Relaxed structures from a DFT study of these cases:
- RuO4 adsorbed on a full inhibitor layer of pivalic acid (bound by tBuCOOH + OH* → C5H9O2* + H2O; 2.8 per nm²) on amorphous SiO2 with 4.1 OH per nm²
- the reaction [C5H8O2]H* + RuO4 → [C5H8O2]ORuO2(OH)* at a full inhibitor layer of pivalic acid (bound by tBuCOOH + OH* → C5H9O2* + H2O; 2.8 per nm²) on amorphous SiO2 with 4.1 OH per nm²
- the reaction O-H* + RuO4 → O-RuO3(OH)* at a full inhibitor layer of pivalic acid (bound by tBuCOOH + OH* → C5H9O2* + H2O; 2.8 per nm²) on amorphous SiO2 with 4.1 OH per nm²
- RuO4 adsorbed on a full inhibitor layer of pivalic acid (bound by tBuCOOH + OH* → C5H9O2* + H2O; 2.8 per nm²), less one molecule per cell, on amorphous SiO2 with 4.1 OH per nm²
- the reaction O-H* + RuO4 → O-RuO3(OH)* at a full inhibitor layer of pivalic acid (bound by tBuCOOH + OH* → C5H9O2* + H2O; 2.8 per nm²), less one molecule per cell, on amorphous SiO2 with 4.1 OH per nm²
- the reaction [C5H8O2]H* + RuO4 → [C5H8O2]ORuO2(OH)* at a full inhibitor layer of pivalic acid (bound by tBuCOOH + OH* → C5H9O2* + H2O; 2.8 per nm²), less one molecule per cell, on amorphous SiO2 with 4.1 OH per nm²

They can include metastable forms and reference structures, such as a clean host or a free molecule. Learned potentials proposed many of the starting structures, and made any amorphous part.

A slab (C15H36O67RuSi29), relaxed in r2SCAN+rVV10 with the first 34 atoms held:
148
Lattice="12.0481 0 0 -0.1842 12.0409 0 0 0 27.5" pbc="T T F"
H 6.495 8.504 6
H 1.397 2.37 6.221
H 5.891 4.253 6.189
H 11.44 11.547 6.235
O 0.269 11.591 6.618
O 0.771 2.226 6.933
O 8.161 3.645 7.092
H 10.633 4.226 7.212
Si 6.606 3.958 7.436
Si 6.571 8.685 7.449
Si 0.771 0.764 7.654
O 7.192 10.182 7.743
H 2.94 4.14 7.884
Si 9.444 3.98 8.027
O 5.941 2.668 8.148
O 7.549 7.546 8.092
O 5.076 8.57 8.086
O 2.237 0.405 8.21
O 6.488 5.182 8.481
O 9.145 0.083 8.704
O 11.695 0.874 8.784
O 9.067 5.368 8.81
O 3.884 10.753 8.875
O 9.703 2.679 8.951
Si 7.654 6.183 8.968
Si 7.948 10.878 9
Si 3.326 0.06 9.347
Si 10.2 1.178 9.301
Si 4.285 9.267 9.312
O 8.806 9.659 9.647
O 2.968 8.441 9.835
O 6.863 11.426 10.101
O 5.329 9.28 10.562
O 2.308 11.819 10.685
Si 3.009 4.3 9.333
O 2.995 5.893 9.483
O 4.469 1.165 9.658
Si 5.358 2.517 9.663
O 4.382 3.752 9.986
O 1.805 3.586 10.153
O 7.298 6.468 10.508
Si 2.842 7.028 10.593
O 6.524 2.615 10.801
O 10.335 1.102 10.901
Si 9.188 9.482 11.221
O 1.406 6.797 11.316
O 11.728 3.281 11.544
O 10.66 10.027 11.512
O 4.132 7.038 11.591
Si 1.298 3.311 11.67
O 9.01 7.97 11.73
Si 7.089 11.5 11.707
O 9.028 3.178 11.773
Si 10.446 2.375 11.907
Si 7.68 7.066 11.948
Si 4.986 8.394 11.924
Si 7.596 2.441 12.002
Si 1.998 0.281 12.134
O 7.954 0.865 12.071
O 8.139 10.347 12.11
O 1.957 1.918 12.219
O 0.303 11.828 12.332
O 6.423 7.94 12.521
O 1.694 4.568 12.648
O 5.836 11.357 12.719
Si 1.156 6.11 12.775
Si 11.432 10.606 12.811
O 4.031 9.256 12.895
O 8.044 5.889 12.97
O 2.748 11.593 13.238
O 0.28 9.359 13.305
O 10.734 1.82 13.387
O 11.691 6.105 13.375
O 7.064 2.78 13.504
O 1.917 7.157 13.77
O 10.339 11.239 13.867
Si 3.361 10.275 13.97
H 7.818 10.143 14.235
Si 10.285 0.702 14.445
Si 1.136 8.478 14.368
Si 5.927 11.33 14.372
Si 8.517 5.724 14.505
O 9.123 4.247 14.662
Si 7.391 1.892 14.832
O 6.216 0.795 14.943
O 8.773 1.042 14.873
H 2.398 2.156 14.873
Si 11.251 6.518 14.911
O 9.655 6.826 14.894
O 2.312 9.447 14.89
O 7.144 10.397 14.874
O 4.533 10.774 14.952
H 0.927 3.131 15.124
H 5.272 7.764 15.204
H 4.562 5.36 15.298
O 7.12 6.063 15.321
O 0.738 11.714 15.344
O 0.024 7.863 15.379
H 9.427 3.951 15.549
C 1.774 2.65 15.618
O 11.199 0.973 15.799
C 0.46 0.636 15.897
O 11.643 5.288 15.882
H 2.363 3.428 16.105
O 7.284 2.76 16.22
C 5.2 7.839 16.289
C 4.46 5.445 16.381
H 3.104 0.436 16.537
H 4.201 8.194 16.546
H 3.438 5.768 16.6
C 6.853 6.004 16.642
H 5.924 8.584 16.623
C 1.303 1.63 16.674
H 4.617 4.457 16.822
H 11.567 5.441 16.839
O 9.34 3.126 17.041
C 5.444 6.48 16.956
C 8.19 2.8 17.23
C 2.498 0.918 17.303
H 11.642 2.833 17.279
O 7.659 5.594 17.443
H 7.413 0.296 17.745
C 0.452 2.338 17.735
H 3.116 1.645 17.832
H 5.601 2.039 17.934
H 2.176 0.155 18.014
H 9.015 0.601 18.444
O 1.289 3.304 18.375
H 0.094 1.623 18.488
C 5.268 6.601 18.467
C 7.948 0.799 18.554
C 7.665 2.317 18.562
C 6.164 2.557 18.71
H 5.94 3.622 18.655
O 11.477 5.48 18.654
H 4.251 6.929 18.691
H 5.965 7.328 18.885
H 5.445 5.651 18.972
H 2.743 4.711 19.111
H 7.61 0.372 19.501
H 9.509 2.781 19.611
H 8.308 4.078 19.649
Ru 0.444 4.471 19.552
H 5.836 2.186 19.683
C 8.443 2.996 19.687
O 2.153 5.219 19.695
H 8.089 2.628 20.651
O 0.03 3.619 20.931
